Relaxed structures: In0.1875Ga0.8125P0.6875Sb0.3125/GaP0.5625Sb0.4375 on InP(001)

Each layer is strained to the substrate's lattice, and an alloy is one quasirandom cell.

A superlattice of the two layers (Ga44In4P33Sb15), relaxed in r2SCAN:
96
Lattice="8.3226 0 0 0 8.3226 0 0 0 33.4495" pbc="T T T"
In 0.109 0.005 0.614
Ga 4.029 0.154 0.712
Ga 0.046 4.132 0.782
Ga 4.124 4.045 0.85
P 6.235 4.117 2.11
P 2.148 0.032 2.156
Sb 6.168 0.035 2.191
P 2.09 4.128 2.154
Ga 2.119 6.237 3.411
Ga 2.096 2.084 3.489
Ga 6.21 6.074 3.495
Ga 6.233 2.242 3.609
P 0.018 6.15 4.675
P 0.041 2.178 4.786
P 4.145 6.221 4.786
P 4.122 2.096 4.893
Ga 0.123 4.201 6.054
Ga 4.026 4.215 6.104
In 8.305 8.291 6.141
Ga 4.164 8.254 6.199
P 2.059 4.293 7.428
Sb 6.244 4.174 7.545
P 2.152 8.19 7.536
P 6.168 8.269 7.624
In 2.114 2.127 8.785
Ga 2 6.188 8.916
Ga 6.186 1.931 8.959
Ga 6.349 6.34 9.084
P 0.058 6.164 10.392
Sb 8.278 2.156 10.478
Sb 4.12 6.243 10.523
Sb 4.176 2.09 10.62
Ga 8.318 4.311 11.996
In 0.172 8.172 11.967
Ga 3.975 8.296 12.125
Ga 4.188 4.209 12.171
P 2.063 4.207 13.374
P 6.275 4.234 13.45
Sb 6.186 8.292 13.506
P 2.133 8.3 13.589
Ga 2.077 2.168 14.74
Ga 6.26 2.246 14.828
Ga 2.091 6.172 14.808
Ga 6.242 6.113 14.94
P 0.039 2.147 16.066
P 4.136 2.162 16.088
P 0.043 6.193 16.144
P 4.126 6.174 16.159
Ga 0.122 0.045 17.301
Ga 4.037 0.015 17.325
Ga 0.039 4.132 17.461
Ga 4.132 4.155 17.502
P 2.062 0.03 18.695
Sb 6.258 0.014 18.759
P 2.064 4.142 18.771
P 6.272 4.134 18.79
Ga 1.986 6.247 19.974
Ga 2.068 2.088 20.067
Ga 6.251 2.204 20.234
Ga 6.392 6.099 20.156
P 0.068 2.101 21.445
P 0.094 6.222 21.443
P 4.086 2.108 21.458
Sb 4.12 6.231 21.521
Ga 0.129 0.013 22.733
Ga 0.157 4.15 22.76
Ga 4.01 0.184 22.888
Ga 3.988 3.991 22.918
P 2.022 0.051 24.234
Sb 6.281 0.063 24.256
P 2.022 4.111 24.251
Sb 6.28 4.108 24.272
Ga 2.059 6.225 25.479
Ga 1.941 2.1 25.637
Ga 6.233 6.258 25.749
Ga 6.441 2.072 25.918
P 0.105 2.098 27.217
Sb 4.116 2.075 27.196
Sb 0.067 6.239 27.198
Sb 4.071 6.236 27.197
Ga 0.173 0.162 28.615
Ga 0.047 4.015 28.68
Ga 3.96 0.002 28.777
Ga 4.139 4.147 28.794
P 2.058 4.118 30.041
P 6.277 4.101 30.035
P 2.01 0.043 30.149
Sb 6.282 0.023 30.071
Ga 1.942 6.173 31.32
Ga 6.409 6.062 31.409
Ga 2.073 2.157 31.456
Ga 6.229 2.22 31.546
P 4.114 2.148 32.825
P 0.026 2.227 32.766
P 0.044 6.081 32.772
Sb 4.142 6.211 32.784
